Relaxed structures from a DFT study of K on C's site in SiC (P63mc)

They can include metastable forms and reference structures, such as a clean host or a free molecule. Learned potentials proposed many of the starting structures, and made any amorphous part.

A periodic cell (C91KSi92, charge +2, atomic moments summing to 0.5 μB), relaxed in r2SCAN:
184
Lattice="1.5389 7.9964 10.0772 10.7724 7.9964 0 -9.2335 10.6619 0" pbc="T T T"
Si 6.154 5.341 0.008
Si -4.618 7.995 0.003
Si -1.547 7.985 0.011
Si 1.544 7.985 0.012
Si 4.617 7.997 0.002
Si -3.082 10.657 0.006
Si -0.001 10.655 0.007
Si 3.078 10.657 0.005
Si -4.622 13.327 0.006
Si -1.54 13.323 0.005
Si 1.543 13.324 0.001
Si 4.623 13.324 0.004
Si 3.083 15.993 -0.001
C 1.579 2.687 1.837
C 9.191 10.683 1.835
C 1.538 18.609 1.837
C -0.002 5.323 1.891
C 3.084 5.332 1.887
C -4.62 7.997 1.889
C -1.542 7.99 1.894
C 1.538 7.99 1.894
C 4.62 7.995 1.889
C 7.699 7.996 1.89
C -6.162 10.663 1.891
C -3.081 10.657 1.891
C -0.004 10.656 1.888
C 3.073 10.658 1.888
C 6.15 10.661 1.884
C -4.614 13.327 1.89
C -1.537 13.322 1.886
C 1.538 13.32 1.884
C 4.614 13.323 1.888
C 7.688 13.327 1.886
C -3.073 15.997 1.89
C 0 15.984 1.885
C 3.077 15.986 1.888
Si 10.772 9.773 2.133
Si -1.549 4.446 2.495
Si 1.546 4.447 2.501
Si -3.084 7.11 2.515
Si -0.001 7.104 2.521
Si 3.081 7.11 2.518
Si 6.157 7.109 2.52
Si -4.62 9.772 2.52
Si -1.542 9.768 2.52
Si 1.535 9.768 2.519
Si 4.609 9.77 2.511
Si 7.685 9.775 2.494
Si -6.149 12.44 2.503
Si -3.074 12.433 2.516
Si 0 12.431 2.517
Si 3.076 12.433 2.517
Si 6.149 12.438 2.509
Si -4.609 15.107 2.512
Si -1.541 15.096 2.512
Si 1.539 15.093 2.51
Si 4.619 15.098 2.512
Si 0 17.757 2.497
Si 3.078 17.758 2.499
C 1.533 4.481 4.394
C -0.002 7.105 4.414
C 3.086 7.128 4.411
C -4.624 9.775 4.414
C -1.542 9.769 4.411
C 1.529 9.77 4.41
C 4.591 9.768 4.407
C 7.664 9.754 4.399
C -6.124 12.413 4.397
C -3.058 12.426 4.408
C 0.002 12.43 4.41
C 3.075 12.432 4.411
C 6.145 12.44 4.408
C 9.227 12.476 4.399
C -4.596 15.114 4.403
C -1.552 15.081 4.408
C 1.539 15.082 4.407
C 4.633 15.084 4.408
C 7.685 15.129 4.409
C -0.032 17.748 4.401
C 3.107 17.744 4.401
C -3.073 17.773 4.416
K 1.564 20.443 4.841
Si 0.001 5.346 5.05
Si -1.538 8.001 5.038
Si 1.537 7.999 5.036
Si 4.62 8.001 5.04
Si -3.078 10.653 5.037
Si -0.006 10.656 5.035
Si 3.058 10.658 5.036
Si 6.083 10.666 5.042
Si -4.556 13.337 5.05
Si -1.531 13.31 5.037
Si 1.537 13.306 5.039
Si 4.606 13.317 5.039
Si 7.649 13.388 5.044
Si -0.027 15.919 5.047
Si 3.104 15.921 5.046
Si -6.113 16.035 5.047
Si -3.07 15.996 5.041
Si 6.15 16.002 5.042
Si -1.552 18.648 5.058
Si 4.629 18.652 5.055
Si 8.608 11.022 5.282
Si -7.028 13.712 5.301
Si 1.537 17.927 5.286
C 1.537 7.993 6.921
C -3.083 10.654 6.921
C -0.007 10.659 6.921
C 3.072 10.659 6.921
C 6.141 10.658 6.931
C -4.589 13.319 6.942
C -1.536 13.322 6.921
C 1.539 13.321 6.926
C 4.617 13.324 6.923
C 7.687 13.343 6.937
C 10.771 13.327 6.925
C -6.145 16.014 6.938
C -3.077 15.992 6.928
C -0.011 15.972 6.94
C 3.087 15.973 6.939
C 6.151 15.995 6.927
C 9.231 15.99 6.922
C -4.612 18.662 6.924
C -1.544 18.652 6.933
C 4.618 18.655 6.931
C 1.536 18.637 6.968
C -0.016 21.328 6.966
C 3.084 21.325 6.974
Si -0.004 8.883 7.544
Si 3.077 8.882 7.547
Si -1.549 11.547 7.544
Si 1.532 11.545 7.547
Si 4.605 11.553 7.553
Si 7.646 11.578 7.609
Si -3.063 14.213 7.566
Si -0.003 14.194 7.566
Si 3.078 14.196 7.567
Si 6.144 14.226 7.566
Si 9.232 14.225 7.564
Si 1.537 16.82 7.611
Si -7.689 16.884 7.554
Si -4.609 16.892 7.566
Si -1.546 16.869 7.57
Si 4.62 16.874 7.569
Si 7.694 16.879 7.557
Si -3.088 19.546 7.568
Si -0.024 19.53 7.578
Si 3.098 19.534 7.58
Si 6.167 19.543 7.567
Si 1.54 22.232 7.577
Si 4.665 22.236 7.593
C 3.08 8.881 9.438
C 1.536 11.549 9.439
C -1.558 11.556 9.43
C 4.629 11.558 9.434
C 10.768 16.876 9.437
C 3.078 24.857 9.436
C -3.076 14.219 9.456
C -0.001 14.208 9.457
C 3.077 14.208 9.458
C 6.155 14.219 9.455
C 9.234 14.214 9.454
C -4.613 16.885 9.457
C -1.539 16.879 9.458
C 1.537 16.864 9.48
C 4.614 16.878 9.457
C 7.693 16.879 9.451
C -3.077 19.548 9.457
C -0.002 19.542 9.455
C 3.076 19.541 9.457
C 6.151 19.544 9.456
C -1.546 22.218 9.477
C 1.537 22.207 9.455
C 4.627 22.214 9.471
Si 1.538 7.974 10.025
Si -0.022 10.669 10.023
Si 3.093 10.67 10.028
Si -1.545 13.325 10.072
Si 1.537 13.321 10.073
Si 4.62 13.327 10.076
Si 9.232 15.993 10.069
Si -4.618 18.658 10.074
Si 7.689 18.656 10.07
Si 1.538 23.985 10.073

A periodic cell (C47KSi48, charge +2, atomic moments summing to 0.4 μB), relaxed in r2SCAN:
96
Lattice="0 0 10.0772 9.2335 5.3309 0 0 10.6619 0" pbc="T T T"
Si 0.015 0.013 0.006
Si 6.159 5.332 0.009
Si 1.55 7.986 0.009
Si 4.612 7.999 0.011
Si 7.713 8.003 0.005
Si 6.152 10.676 0.009
Si 7.694 13.322 0.011
C 1.663 2.737 1.768
C 0.038 0.041 1.922
C 0.011 5.336 1.871
C 6.183 5.346 1.906
C 3.115 5.356 1.852
C 1.558 7.998 1.888
C 4.639 8.009 1.891
C 7.75 8.009 1.922
C 3.088 10.67 1.871
C 6.167 10.677 1.888
C 4.657 13.347 1.852
C 7.717 13.34 1.891
Si 0.189 1.886 2.404
Si 1.58 4.487 2.456
Si 4.635 4.453 2.496
Si 0.014 7.108 2.5
Si 3.099 7.115 2.496
Si 6.179 7.127 2.518
Si 1.558 9.774 2.505
Si 4.624 9.786 2.5
Si 7.704 9.789 2.505
Si 3.137 12.453 2.456
Si 6.173 12.454 2.496
Si 7.723 15.114 2.519
C 4.613 4.44 4.393
C 1.565 4.505 4.35
C 3.072 7.086 4.391
C 6.082 7.111 4.428
C 1.588 9.721 4.401
C 4.594 9.78 4.401
C 7.674 9.841 4.401
C 3.144 12.431 4.35
C 6.134 12.445 4.391
C 9.227 12.416 4.4
C 7.661 15.038 4.428
Si 1.672 2.743 4.851
K 8.611 6.748 4.928
Si 4.631 2.677 5.02
Si 0.011 5.321 5.035
Si 3.095 5.338 5.02
Si 1.565 7.907 5.038
Si 4.525 8.008 5.047
Si 3.075 10.677 5.035
Si 6.091 10.73 5.038
Si 7.659 13.242 5.046
Si 6.114 5.307 5.061
Si 6.986 8.444 5.313
Si 0.034 9.824 5.314
C 1.48 2.632 6.795
C 4.605 2.659 6.896
C 3.066 5.324 6.896
C 6.136 5.32 6.931
C 1.533 7.971 6.932
C 4.579 7.991 6.939
C 3.064 10.656 6.911
C 6.13 10.669 6.932
C 9.222 10.654 6.911
C 7.671 13.297 6.939
C 7.62 8.01 6.985
C 9.208 15.922 6.985
Si 3.062 3.545 7.49
Si 9.214 8.885 7.522
Si 1.529 11.533 7.523
Si 1.535 6.193 7.556
Si 4.596 6.212 7.563
Si 7.649 6.192 7.603
Si 3.056 8.882 7.569
Si 6.084 8.909 7.638
Si 7.681 11.532 7.569
Si 4.592 11.559 7.556
Si 9.218 14.141 7.638
Si 6.139 14.202 7.563
C 1.542 0.899 9.418
C 0.011 3.551 9.418
C 3.096 3.564 9.376
C 1.543 6.217 9.442
C 4.628 6.228 9.448
C 4.617 11.555 9.442
C 6.168 14.221 9.448
C 7.7 6.222 9.473
C 0.006 8.874 9.498
C 3.076 8.887 9.454
C 6.15 8.895 9.498
C 7.695 11.547 9.454
Si 1.577 2.687 9.996
Si 4.623 2.675 10.043
Si 3.089 5.332 10.043
Si 0.004 5.329 10.058
Si 3.078 10.666 10.058

A periodic cell (C47KSi48, charge +5), relaxed in HSE06:
96
Lattice="0 0 10.0772 9.2335 5.3309 0 0 10.6619 0" pbc="T T T"
Si 0 5.34 0.004
Si 6.151 5.327 0.003
Si 3.086 5.351 0.007
Si 1.552 7.981 0.006
Si 4.597 7.993 0.007
Si 3.082 10.658 0.003
Si 6.148 10.681 0.007
Si 4.637 13.323 0.008
Si 7.681 13.311 0.007
Si 9.232 7.108 1.812
C 1.554 2.676 1.859
C 4.616 2.671 1.892
C -0.001 5.326 1.903
C 3.082 5.329 1.89
C 6.16 5.333 1.903
C 1.534 7.992 1.889
C 4.615 8.001 1.891
C 7.679 8.006 1.861
C 3.071 10.664 1.903
C 6.149 10.659 1.89
C 7.696 13.323 1.89
C 9.232 15.975 1.86
Si 4.617 4.443 2.512
Si 1.545 4.46 2.495
Si 3.075 7.108 2.492
Si 6.135 7.105 2.492
Si 1.547 9.756 2.492
Si 4.612 9.773 2.512
Si 7.685 9.791 2.494
Si 3.095 12.435 2.493
Si 6.153 12.437 2.492
Si 9.23 12.437 2.513
Si 7.682 15.087 2.493
K 0.008 1.779 4.368
C 4.627 4.448 4.413
C 1.545 4.455 4.41
C 3.079 7.107 4.387
C 6.141 7.105 4.407
C 1.545 9.762 4.408
C 4.604 9.779 4.414
C 7.689 9.786 4.409
C 3.091 12.438 4.409
C 6.152 12.438 4.387
C 9.232 12.427 4.414
C 7.684 15.092 4.408
Si 3.133 5.384 5.047
Si 1.56 7.924 5.044
Si 4.543 8.015 5.047
Si 6.102 10.714 5.046
Si 4.688 13.347 5.047
Si 7.672 13.253 5.045
Si 0.001 5.34 5.07
Si 6.148 5.327 5.071
Si 3.085 10.657 5.07
Si 2.088 2.982 5.277
Si 7.149 8.309 5.274
Si 9.231 15.365 5.273
C 0.001 5.339 6.933
C 3.083 5.336 6.926
C 6.15 5.327 6.933
C 1.54 7.991 6.923
C 4.61 7.997 6.926
C 3.084 10.658 6.932
C 6.152 10.667 6.925
C 4.624 13.327 6.927
C 7.692 13.322 6.924
C 1.546 2.669 6.959
C 7.69 8 6.957
C 0 10.655 6.956
Si 0.001 3.593 7.564
Si 3.147 3.593 7.619
Si 1.545 6.218 7.575
Si 4.618 6.225 7.577
Si 7.662 6.2 7.564
Si 0.001 8.809 7.617
Si 3.073 8.883 7.577
Si 6.09 8.924 7.616
Si 1.573 11.53 7.564
Si 7.691 11.548 7.576
Si 4.617 11.555 7.577
Si 6.162 14.213 7.577
C 1.539 0.89 9.444
C 0.002 3.556 9.444
C 7.697 6.221 9.444
C 3.11 3.573 9.47
C 1.542 6.213 9.459
C 4.625 6.224 9.46
C 0 8.849 9.469
C 3.072 8.888 9.46
C 6.126 8.903 9.468
C 7.694 11.543 9.459
C 4.611 11.555 9.46
C 6.162 14.218 9.46
Si 1.578 2.688 9.992
Si 7.657 8.02 9.992
Si 0 10.617 9.991

A periodic cell (C47KSi48, charge +4, net moment 1 μB), relaxed in HSE06:
96
Lattice="0 0 10.0772 9.2335 5.3309 0 0 10.6619 0" pbc="T T T"
Si 3.088 5.346 0.002
Si 1.551 7.98 0.003
Si 4.601 7.995 0.003
Si 6.15 10.677 0.003
Si 4.637 13.325 0.002
Si 7.687 13.311 0.003
Si 0.001 1.776 1.842
C 1.557 2.674 1.857
C 4.62 2.667 1.886
C 0.003 5.327 1.889
C 3.083 5.329 1.886
C 6.159 5.33 1.888
C 1.539 7.993 1.886
C 4.617 7.998 1.887
C 7.681 8.004 1.86
C 0.001 10.643 1.86
C 3.077 10.663 1.889
C 6.154 10.66 1.886
C 7.698 13.323 1.887
Si 4.619 4.441 2.508
Si 1.544 4.46 2.492
Si 0.001 7.105 2.509
Si 3.079 7.107 2.499
Si 6.138 7.099 2.493
Si 1.555 9.759 2.493
Si 4.617 9.773 2.509
Si 7.693 9.792 2.493
Si 3.098 12.431 2.492
Si 6.157 12.437 2.499
Si 7.68 15.09 2.493
C 4.632 4.449 4.406
C 1.548 4.463 4.399
C 0.002 7.091 4.407
C 3.079 7.107 4.392
C 6.135 7.097 4.399
K 9.219 7.098 4.438
C 1.562 9.756 4.397
C 4.605 9.78 4.407
C 7.693 9.799 4.397
C 3.102 12.433 4.399
C 6.156 12.437 4.392
C 7.678 15.088 4.399
Si 3.132 5.378 5.042
Si 1.558 7.932 5.043
Si 4.555 8.014 5.044
Si 6.112 10.707 5.043
Si 4.685 13.346 5.042
Si 7.681 13.261 5.044
Si 0.001 5.335 5.058
Si 6.154 5.328 5.058
Si 3.084 10.657 5.058
Si 2.111 2.993 5.272
Si 7.111 8.335 5.277
Si 0.004 9.985 5.277
C 0.002 5.334 6.926
C 3.087 5.338 6.924
C 6.154 5.327 6.926
C 1.546 7.984 6.925
C 4.606 7.996 6.926
C 3.083 10.659 6.926
C 6.15 10.671 6.925
C 4.629 13.328 6.924
C 7.691 13.315 6.926
C 1.548 2.669 6.953
C 7.689 7.998 6.957
C 0.001 10.653 6.957
Si 0.003 3.581 7.552
Si 3.14 3.587 7.601
Si 1.547 6.212 7.569
Si 4.621 6.227 7.569
Si 7.672 6.204 7.554
Si 0.002 8.818 7.599
Si 3.074 8.881 7.569
Si 6.102 8.916 7.599
Si 1.566 11.535 7.552
Si 7.691 11.544 7.569
Si 4.617 11.557 7.569
Si 6.167 14.212 7.569
C 0.004 3.554 9.437
C 7.695 6.217 9.438
C 1.542 11.55 9.436
C 3.111 3.571 9.461
C 1.545 6.211 9.454
C 4.624 6.225 9.454
C 0.004 8.849 9.461
C 3.073 8.886 9.454
C 6.129 8.902 9.461
C 7.695 11.542 9.454
C 4.614 11.556 9.454
C 6.166 14.215 9.454
Si 1.576 2.685 9.988
Si 7.661 8.015 9.988
Si 0.002 10.62 9.988
Si 0.002 5.337 10.071
Si 6.151 5.326 10.071
Si 3.086 10.657 10.071

A periodic cell (C47KSi48, charge +3), relaxed in HSE06:
96
Lattice="0 0 10.0772 9.2335 5.3309 0 0 10.6619 0" pbc="T T T"
Si 3.087 5.345 0
Si 1.549 7.981 0.001
Si 4.603 7.996 0.001
Si 6.149 10.675 0
Si 4.635 13.325 0.001
Si 7.689 13.312 0.001
Si 0.002 1.776 1.866
C 1.558 2.674 1.86
C 4.621 2.667 1.885
C 0.003 5.328 1.881
C 3.083 5.33 1.885
C 6.159 5.33 1.881
C 1.54 7.993 1.885
C 4.617 7.997 1.886
C 7.681 8.004 1.862
C 0.002 10.642 1.862
C 3.079 10.663 1.881
C 6.156 10.661 1.885
C 7.698 13.324 1.886
Si 4.62 4.442 2.509
Si 1.542 4.463 2.496
Si 0.002 7.105 2.51
Si 3.079 7.107 2.507
Si 6.138 7.096 2.498
Si 1.559 9.761 2.497
Si 4.617 9.773 2.51
Si 7.696 9.794 2.497
Si 3.099 12.429 2.496
Si 6.157 12.437 2.507
Si 7.678 15.092 2.498
C 1.547 4.472 4.396
C 4.636 4.451 4.403
C 0.003 7.088 4.404
C 3.08 7.108 4.398
C 6.133 7.09 4.395
C 1.571 9.755 4.392
C 4.603 9.783 4.404
C 7.698 9.806 4.392
C 3.109 12.427 4.395
C 6.158 12.436 4.398
C 7.671 15.09 4.396
K 9.21 7.094 4.497
Si 3.129 5.372 5.042
Si 1.556 7.94 5.044
Si 4.566 8.015 5.047
Si 6.117 10.701 5.045
Si 4.679 13.346 5.042
Si 7.688 13.269 5.047
Si 0.001 5.334 5.052
Si 6.155 5.328 5.053
Si 3.083 10.658 5.051
Si 2.139 3.009 5.279
Si 7.081 8.355 5.285
Si 0.007 9.949 5.285
C 0.001 5.331 6.924
C 3.085 5.342 6.926
C 6.154 5.328 6.925
C 1.549 7.981 6.927
C 4.602 7.995 6.93
C 3.08 10.659 6.924
C 6.149 10.676 6.928
C 4.632 13.325 6.925
C 7.688 13.312 6.93
C 1.546 2.668 6.957
C 7.69 7.995 6.96
C 9.232 15.986 6.96
Si 0.003 3.571 7.548
Si 1.557 11.54 7.548
Si 3.132 3.583 7.585
Si 1.548 6.212 7.567
Si 4.618 6.229 7.565
Si 7.678 6.207 7.551
Si 0.001 8.824 7.583
Si 3.073 8.878 7.566
Si 6.106 8.913 7.582
Si 7.688 11.546 7.566
Si 4.617 11.558 7.567
Si 6.168 14.208 7.565
C 0.003 3.553 9.436
C 7.694 6.216 9.438
C 1.542 11.55 9.436
C 3.111 3.571 9.457
C 1.544 6.21 9.453
C 4.623 6.225 9.453
C 0.004 8.849 9.457
C 3.073 8.885 9.453
C 6.129 8.903 9.457
C 7.694 11.542 9.453
C 4.613 11.555 9.453
C 6.166 14.215 9.453
Si 1.576 2.684 9.987
Si 7.661 8.015 9.988
Si 0.001 10.62 9.988
Si 0.002 5.337 10.068
Si 6.151 5.326 10.068
Si 3.085 10.658 10.068

A periodic cell (C47KSi48, charge +2, net moment 1 μB), relaxed in HSE06:
96
Lattice="0 0 10.0772 9.2335 5.3309 0 0 10.6619 0" pbc="T T T"
Si 3.086 5.339 0.002
Si 1.544 7.986 0.001
Si 4.609 7.998 0.001
Si 6.151 10.668 0.001
Si 4.63 13.326 0.002
Si 7.694 13.317 0.001
Si 0.002 1.776 1.731
C 1.584 2.689 1.869
C 0.004 5.324 1.885
C 3.087 5.334 1.888
C 6.162 5.332 1.885
C 1.541 7.99 1.887
C 4.613 7.999 1.887
C 7.655 8.02 1.867
C 0.002 10.613 1.867
C 3.075 10.666 1.885
C 6.153 10.664 1.887
C 4.626 13.33 1.888
C 7.697 13.32 1.887
Si 4.623 4.444 2.509
Si 1.55 4.452 2.497
Si 0.002 7.101 2.509
Si 3.079 7.108 2.505
Si 6.144 7.107 2.498
Si 1.546 9.761 2.498
Si 4.614 9.775 2.509
Si 7.689 9.783 2.498
Si 3.093 12.441 2.497
Si 6.158 12.436 2.505
Si 7.69 15.092 2.498
C 4.632 4.449 4.405
C 7.667 4.427 4.4
C 1.548 4.472 4.403
C 0.004 7.088 4.403
C 3.078 7.111 4.4
C 6.13 7.088 4.4
K 9.208 7.091 4.367
C 1.573 9.758 4.397
C 4.604 9.783 4.404
C 7.701 9.806 4.397
C 3.111 12.428 4.402
C 6.16 12.434 4.4
Si 3.126 5.374 5.043
Si 1.552 7.947 5.046
Si 4.57 8.015 5.048
Si 6.121 10.695 5.046
Si 4.68 13.344 5.043
Si 7.691 13.274 5.048
Si 0.001 5.336 5.053
Si 6.154 5.327 5.053
Si 3.085 10.656 5.053
Si 2.115 2.995 5.279
Si 7.095 8.345 5.289
Si 0.005 9.963 5.289
C 0.001 5.334 6.923
C 3.085 5.341 6.926
C 6.152 5.327 6.924
C 1.551 7.98 6.929
C 4.601 7.994 6.931
C 3.083 10.658 6.923
C 6.149 10.677 6.929
C 4.631 13.325 6.926
C 7.686 13.312 6.931
C 1.545 2.667 6.96
C 7.693 7.994 6.966
C 9.232 15.99 6.966
Si 0.002 3.575 7.556
Si 3.132 3.583 7.594
Si 1.548 6.213 7.57
Si 4.619 6.228 7.568
Si 7.677 6.206 7.559
Si 0.001 8.827 7.586
Si 3.074 8.878 7.57
Si 6.108 8.911 7.586
Si 1.56 11.538 7.556
Si 7.689 11.547 7.57
Si 4.617 11.557 7.57
Si 6.167 14.209 7.569
C 0.003 3.569 9.43
C 7.68 6.209 9.432
C 1.555 11.542 9.43
C 3.106 3.567 9.455
C 1.545 6.212 9.456
C 4.621 6.225 9.455
C 0.004 8.854 9.452
C 3.074 8.884 9.457
C 6.133 8.9 9.452
C 7.694 11.544 9.457
C 4.615 11.555 9.456
C 6.164 14.213 9.456
Si 1.557 2.674 10.019
Si 7.678 8.005 10.017
Si 0.001 10.639 10.017
Si 0.003 5.334 10.069
Si 6.152 5.327 10.069
Si 3.084 10.659 10.069

A periodic cell (C47KSi48, charge +1, net moment 2 μB), relaxed in HSE06:
96
Lattice="0 0 10.0772 9.2335 5.3309 0 0 10.6619 0" pbc="T T T"
Si 3.086 5.335 0
Si 1.542 7.986 0.001
Si 4.609 7.999 0.002
Si 6.149 10.668 0.002
Si 4.627 13.328 0
Si 7.695 13.317 0.001
Si 0.002 1.775 1.739
C 1.584 2.688 1.866
C 0.001 5.325 1.879
C 3.084 5.333 1.885
C 6.16 5.332 1.878
C 1.542 7.988 1.886
C 4.612 7.998 1.888
C 7.654 8.02 1.869
C 0.002 10.611 1.867
C 3.075 10.662 1.879
C 6.152 10.665 1.888
C 4.625 13.329 1.885
C 7.696 13.32 1.886
Si 4.622 4.444 2.509
Si 1.545 4.451 2.501
Si 0.001 7.1 2.509
Si 3.079 7.105 2.515
Si 6.143 7.104 2.501
Si 1.548 9.76 2.502
Si 4.612 9.775 2.51
Si 7.689 9.784 2.501
Si 3.093 12.435 2.501
Si 6.157 12.439 2.515
Si 7.687 15.094 2.501
K 0.009 1.774 4.395
C 7.661 4.433 4.39
C 1.533 4.474 4.389
C 4.637 4.454 4.396
C 0.001 7.085 4.398
C 3.082 7.103 4.404
C 6.129 7.085 4.394
C 1.577 9.752 4.39
C 4.602 9.782 4.401
C 7.698 9.812 4.393
C 3.114 12.413 4.388
C 6.16 12.442 4.405
Si 0.002 5.332 5.043
Si 6.154 5.328 5.044
Si 3.119 5.351 5.046
Si 1.547 7.951 5.046
Si 4.573 8.013 5.047
Si 3.081 10.659 5.043
Si 6.12 10.696 5.045
Si 4.657 13.347 5.047
Si 7.698 13.284 5.048
Si 2.174 3.027 5.299
Si 7.08 8.353 5.293
Si 0 9.937 5.299
C 0.001 5.333 6.921
C 3.087 5.35 6.936
C 6.152 5.327 6.921
C 1.555 7.979 6.934
C 4.599 7.994 6.934
C 3.081 10.659 6.921
C 6.149 10.678 6.932
C 4.639 13.32 6.936
C 7.685 13.309 6.935
C 1.537 2.664 6.973
C 9.231 5.333 6.976
C 7.695 7.993 6.973
Si 0.004 3.571 7.555
Si 3.125 3.578 7.571
Si 1.55 6.214 7.569
Si 4.617 6.229 7.568
Si 7.679 6.207 7.557
Si 0.002 8.832 7.572
Si 3.074 8.879 7.569
Si 6.112 8.91 7.578
Si 1.555 11.542 7.554
Si 7.688 11.547 7.568
Si 4.619 11.558 7.569
Si 6.167 14.206 7.568
C 0.002 3.57 9.432
C 3.107 3.569 9.449
C 7.68 6.209 9.432
C 0.004 8.852 9.45
C 1.555 11.541 9.432
C 1.544 6.213 9.457
C 4.622 6.226 9.456
C 3.074 8.884 9.457
C 6.132 8.9 9.452
C 7.693 11.543 9.456
C 4.615 11.554 9.457
C 6.166 14.214 9.456
Si 1.561 2.676 10.017
Si 7.678 8.005 10.019
Si 0.001 10.638 10.018
Si 0.001 5.334 10.068
Si 6.152 5.327 10.068
Si 3.083 10.658 10.069

A periodic cell (C47KSi48, net moment 3 μB), relaxed in HSE06:
96
Lattice="0 0 10.0772 9.2335 5.3309 0 0 10.6619 0" pbc="T T T"
Si 3.086 5.335 0
Si 1.54 7.986 -0.001
Si 4.612 8.001 -0.001
Si 6.149 10.664 -0.001
Si 4.626 13.329 0
Si 7.698 13.317 -0.001
Si 0.001 1.776 1.751
C 1.585 2.69 1.866
C 0.002 5.324 1.873
C 3.085 5.334 1.885
C 6.16 5.331 1.873
C 1.542 7.989 1.885
C 4.613 7.998 1.885
C 7.652 8.02 1.865
C 0.001 10.61 1.865
C 3.075 10.664 1.873
C 6.152 10.664 1.885
C 4.625 13.328 1.885
C 7.696 13.319 1.885
Si 4.624 4.444 2.511
Si 1.544 4.454 2.504
Si 0.001 7.098 2.511
Si 3.079 7.108 2.525
Si 6.143 7.102 2.504
Si 1.549 9.762 2.504
Si 4.611 9.776 2.511
Si 7.692 9.785 2.504
Si 3.092 12.434 2.504
Si 6.158 12.437 2.525
Si 7.685 15.093 2.505
C 7.656 4.43 4.386
C 1.535 4.482 4.386
C 4.641 4.454 4.394
C 0.003 7.077 4.393
C 3.082 7.11 4.411
C 6.128 7.078 4.386
K 9.23 7.102 4.431
C 1.58 9.761 4.383
C 4.594 9.789 4.393
C 7.707 9.812 4.383
C 3.112 12.413 4.386
C 6.161 12.436 4.411
Si 0.001 5.329 5.038
Si 6.157 5.329 5.038
Si 3.118 5.35 5.048
Si 3.079 10.661 5.037
Si 4.655 13.348 5.048
Si 1.537 7.96 5.051
Si 4.591 8.022 5.052
Si 6.125 10.674 5.051
Si 7.705 13.288 5.052
Si 2.189 3.039 5.303
Si 7.043 8.373 5.307
Si 0.003 9.906 5.307
C 0.001 5.331 6.921
C 6.154 5.328 6.921
C 3.087 5.353 6.939
C 1.56 7.973 6.941
C 4.591 7.99 6.941
C 3.081 10.659 6.921
C 6.147 10.688 6.941
C 4.643 13.32 6.939
C 7.679 13.306 6.941
C -0.001 0.008 6.979
C 1.537 2.662 6.975
C 7.703 7.988 6.979
Si 0.002 8.835 7.549
Si 6.115 8.908 7.548
Si 0.004 3.564 7.553
Si 3.123 3.577 7.556
Si 1.552 6.214 7.569
Si 4.615 6.232 7.567
Si 7.685 6.211 7.556
Si 3.073 8.874 7.568
Si 1.552 11.544 7.553
Si 7.685 11.548 7.568
Si 4.621 11.561 7.569
Si 6.168 14.205 7.568
C 0.003 3.569 9.433
C 3.108 3.569 9.445
C 7.68 6.208 9.434
C 0.003 8.851 9.443
C 6.13 8.901 9.443
C 1.555 11.542 9.433
C 1.544 6.21 9.458
C 4.623 6.225 9.457
C 3.072 8.884 9.457
C 7.694 11.542 9.457
C 4.613 11.555 9.458
C 6.166 14.214 9.457
Si 1.561 2.676 10.017
Si 7.674 8.007 10.016
Si 0.001 10.636 10.016
Si 0.002 5.333 10.067
Si 6.153 5.327 10.068
Si 3.082 10.659 10.067

A periodic cell (C47KSi48, charge -1, net moment 2 μB), relaxed in HSE06:
96
Lattice="0 0 10.0772 9.2335 5.3309 0 0 10.6619 0" pbc="T T T"
Si 4.615 2.666 -0.001
Si 1.536 7.995 -0.001
Si 0.001 1.776 1.675
C 1.6 2.699 1.889
C 0.002 5.323 1.874
C 3.087 5.337 1.886
C 6.162 5.333 1.875
C 1.544 7.987 1.886
C 4.61 7.998 1.885
C 7.638 8.029 1.886
C 0.002 10.594 1.886
C 3.074 10.665 1.874
C 6.152 10.667 1.885
C 4.628 13.328 1.886
C 7.695 13.317 1.886
Si 1.55 4.447 2.505
Si 4.624 4.445 2.508
Si 0.001 7.098 2.507
Si 3.08 7.108 2.522
Si 6.145 7.11 2.505
Si 1.541 9.761 2.505
Si 4.612 9.776 2.507
Si 7.687 9.779 2.506
Si 3.089 12.443 2.506
Si 6.158 12.437 2.522
Si 7.693 15.092 2.505
K 0.001 1.773 4.366
C 7.652 4.428 4.389
C 1.534 4.487 4.39
C 4.637 4.452 4.392
C 0.003 7.081 4.391
C 3.081 7.11 4.412
C 6.123 7.074 4.389
C 1.584 9.76 4.387
C 4.597 9.786 4.391
C 7.708 9.817 4.387
C 3.115 12.409 4.389
C 6.161 12.436 4.412
Si 4.651 2.686 5.05
Si 0.002 5.334 5.036
Si 3.115 5.348 5.05
Si 6.152 5.327 5.037
Si 3.083 10.658 5.036
Si 1.536 7.963 5.052
Si 4.594 8.02 5.053
Si 6.128 10.672 5.052
Si 7.706 13.291 5.053
Si 2.184 3.036 5.303
Si 7.051 8.368 5.305
Si 0.003 9.914 5.305
C 0.001 5.337 6.914
C 6.149 5.325 6.914
C 3.085 5.352 6.941
C 1.558 7.976 6.943
C 4.594 7.99 6.942
C 3.085 10.656 6.914
C 6.149 10.686 6.942
C 4.641 13.319 6.941
C 7.68 13.308 6.942
C 1.534 2.661 6.973
C 9.232 5.339 6.976
C 7.703 7.988 6.976
Si 0.003 3.569 7.551
Si 3.116 3.574 7.568
Si 1.551 6.216 7.572
Si 4.614 6.229 7.57
Si 7.68 6.208 7.553
Si 0.002 8.841 7.564
Si 3.075 8.875 7.571
Si 6.121 8.904 7.563
Si 1.556 11.541 7.551
Si 7.687 11.549 7.571
Si 4.622 11.558 7.572
Si 6.166 14.205 7.57
C 0.002 3.593 9.412
C 7.659 6.197 9.412
C 0.004 8.868 9.449
C 6.144 8.893 9.448
C 1.576 11.529 9.413
C 3.092 3.56 9.45
C 1.543 6.216 9.459
C 4.618 6.222 9.458
C 3.078 8.882 9.459
C 7.694 11.548 9.459
C 4.618 11.552 9.459
C 6.161 14.212 9.458
Si 0 0.031 10.045
Si 1.512 2.648 10.047
Si 7.723 7.978 10.044
Si 0.002 5.333 10.064
Si 3.08 5.326 10.076
Si 6.153 5.327 10.064
Si 4.621 8 10.076
Si 3.083 10.659 10.064
Si 6.155 10.657 10.076
Si 7.702 13.326 10.076
